Relaxed surfaces of Hf2ZrN4 (C2/m)

Miller indices refer to the conventional cell with roughly a = 10.6 Å, b = 3.2 Å, c = 5.5 Å, beta = 100.0°. A slab's termination, or an adsorbate's site, needn't be the most stable one. Unless it was free, the lattice is the bulk crystal's, which may come from another functional.

A (201) slab (8 Hf, 16 N and 4 Zr atoms), relaxed in r2SCAN:
28
Lattice="3.2176 0 0 -1.6088 8.7132 0 0 0 27.2779" pbc="T T F"
N 1.609 6.618 7.552
Hf 0 7.778 8.067
N 0 0.784 8.284
Zr 1.609 2.118 8.806
N 0 3.76 9.078
Hf 1.609 5.384 9.184
N 0 6.698 9.811
N 1.609 2.005 10.839
Hf 0 3.335 11.379
N 1.609 4.908 11.538
Zr 0 6.461 11.927
N 1.609 7.953 12.422
Hf 1.609 0.887 12.626
N 0 2.161 13.135
N 0 6.179 14.143
Hf 1.609 7.453 14.652
N 1.609 0.387 14.856
Zr 0 1.879 15.351
N 1.609 3.432 15.739
Hf 0 5.005 15.899
N 1.609 6.335 16.439
N 0 1.642 17.467
Hf 1.609 2.956 18.093
N 0 4.58 18.2
Zr 1.609 6.222 18.472
N 0 7.556 18.994
Hf 0 0.562 19.211
N 1.609 1.722 19.726

A (001) slab (6 Hf, 12 N and 3 Zr atoms), relaxed in r2SCAN:
21
Lattice="3.2176 0 0 -1.6088 5.3321 0 0 0 29.566" pbc="T T F"
N 0 4.9 7.545
Hf 1.609 3.762 8.007
N 0 2.222 8.745
Zr 1.609 0.827 9.255
N 1.609 4.597 9.919
Hf 0 3.249 10.849
N 1.609 1.904 11.203
N 0 3.44 12.932
Hf 1.609 2.095 13.297
N 0 0.717 14.185
Zr 0 4.591 14.783
N 1.609 3.133 15.381
Hf 0 1.755 16.269
N 1.609 0.41 16.634
N 0 1.946 18.363
Hf 1.609 0.601 18.716
N 1.609 4.585 19.647
Zr 0 3.023 20.311
N 1.609 1.628 20.821
Hf 0 0.088 21.559
N 0 4.282 22.021

A (101) slab (10 Hf, 20 N and 5 Zr atoms), relaxed in r2SCAN:
35
Lattice="3.2176 0 0 0 13.3048 0 0 0 24.0859" pbc="T T F"
Hf 0 0.059 7.686
N 1.609 1.318 7.695
N 1.609 5.776 7.681
N 1.609 8.7 7.718
N 1.609 11.713 7.768
Hf 0 7.023 7.882
Zr 0 10.129 7.95
Hf 1.609 5.054 9.575
Zr 1.609 1.868 9.694
N 0 0.167 9.783
N 0 3.375 9.84
N 0 6.41 9.862
N 0 10.521 9.961
Hf 1.609 11.921 10.188
N 1.609 2.054 11.943
N 1.609 5.07 11.959
Zr 0 6.652 12.043
Hf 0 9.846 11.977
Hf 0 3.459 12.109
N 1.609 8.235 12.127
N 1.609 11.25 12.143
Hf 1.609 1.384 13.898
N 0 2.784 14.125
N 0 6.895 14.224
N 0 9.93 14.246
N 0 13.138 14.303
Zr 1.609 11.436 14.392
Hf 1.609 8.251 14.511
Zr 0 3.176 16.136
Hf 0 6.282 16.204
N 1.609 1.592 16.318
N 1.609 4.605 16.368
N 1.609 7.529 16.405
N 1.609 11.986 16.39
Hf 0 13.245 16.4
